Relaxed surfaces of La5SiTe4 (I4/m)

Miller indices refer to the conventional cell with roughly a = 10.2 Å, c = 6.4 Å. A slab's termination, or an adsorbate's site, needn't be the most stable one. Unless it was free, the lattice is the bulk crystal's, which may come from another functional.

A (001) slab (15 La, 3 Si and 12 Te atoms), relaxed in RPBE:
30
Lattice="10.3008 0 0 0 10.3008 0 0 0 22.1304" pbc="T T F"
Te 7.185 0.994 7.632
Te 0.994 3.116 7.632
Te 9.307 7.185 7.632
Te 3.116 9.307 7.632
Si 5.15 5.15 7.939
La 4.167 2.266 7.953
La 8.034 4.167 7.953
La 2.266 6.133 7.953
La 6.133 8.034 7.953
La 0 0 8.135
Si 0 0 11.065
La 7.435 0.993 11.065
Te 4.2 2.01 11.065
La 0.993 2.866 11.065
Te 8.291 4.2 11.065
La 5.15 5.15 11.065
Te 2.01 6.101 11.065
La 9.308 7.435 11.065
Te 6.101 8.291 11.065
La 2.866 9.308 11.065
La 0 0 13.996
La 4.167 2.266 14.177
La 8.034 4.167 14.177
Si 5.15 5.15 14.191
La 2.266 6.133 14.177
La 6.133 8.034 14.177
Te 7.185 0.994 14.498
Te 0.994 3.116 14.498
Te 9.307 7.185 14.498
Te 3.116 9.307 14.498

A (001) slab with N added as an adsorbate (15 La, 1 N, 3 Si and 12 Te atoms), relaxed in RPBE with the first 20 atoms held:
31
Lattice="10.3008 0 0 0 10.3008 0 0 0 22.1304" pbc="T T F"
Te 7.185 0.994 6.382
Te 0.994 3.116 6.382
Te 9.307 7.185 6.382
Te 3.116 9.307 6.382
La 4.167 2.266 6.703
La 8.034 4.167 6.703
Si 5.15 5.15 6.689
La 2.266 6.133 6.703
La 6.133 8.034 6.703
La 0 0 6.885
Si 0 0 9.815
La 7.435 0.993 9.815
Te 4.2 2.01 9.815
La 0.993 2.866 9.815
Te 8.291 4.2 9.815
La 5.15 5.15 9.815
Te 2.01 6.101 9.815
La 9.308 7.435 9.815
Te 6.101 8.291 9.815
La 2.866 9.308 9.815
La 10.294 10.266 12.742
La 8.136 4.197 12.92
La 6.215 8.156 12.917
Si 5.346 5.282 13.032
La 4.166 2.464 13.097
La 2.399 6.02 13.102
Te 7.209 1.054 13.246
Te 0.879 3.023 13.172
Te 9.361 7.187 13.247
Te 3.143 9.325 13.212
N 3.902 4.551 13.844

A (001) slab with N added as an adsorbate (15 La, 1 N, 3 Si and 12 Te atoms), relaxed in RPBE with the first 20 atoms held:
31
Lattice="10.3008 0 0 0 10.3008 0 0 0 22.1304" pbc="T T F"
Te 7.185 0.994 6.382
Te 0.994 3.116 6.382
Te 9.307 7.185 6.382
Te 3.116 9.307 6.382
La 4.167 2.266 6.703
La 8.034 4.167 6.703
Si 5.15 5.15 6.689
La 2.266 6.133 6.703
La 6.133 8.034 6.703
La 0 0 6.885
Si 0 0 9.815
La 7.435 0.993 9.815
Te 4.2 2.01 9.815
La 0.993 2.866 9.815
Te 8.291 4.2 9.815
La 5.15 5.15 9.815
Te 2.01 6.101 9.815
La 9.308 7.435 9.815
Te 6.101 8.291 9.815
La 2.866 9.308 9.815
N 6.209 5.67 12.149
La 10.221 10.28 12.74
La 4.003 2.062 12.933
La 7.757 4.193 12.921
La 2.003 6.111 12.935
La 5.971 7.797 12.918
Si 4.773 4.957 13.036
Te 7.076 0.917 13.196
Te 0.86 3.078 13.229
Te 2.988 9.218 13.249
Te 9.213 7.198 13.328
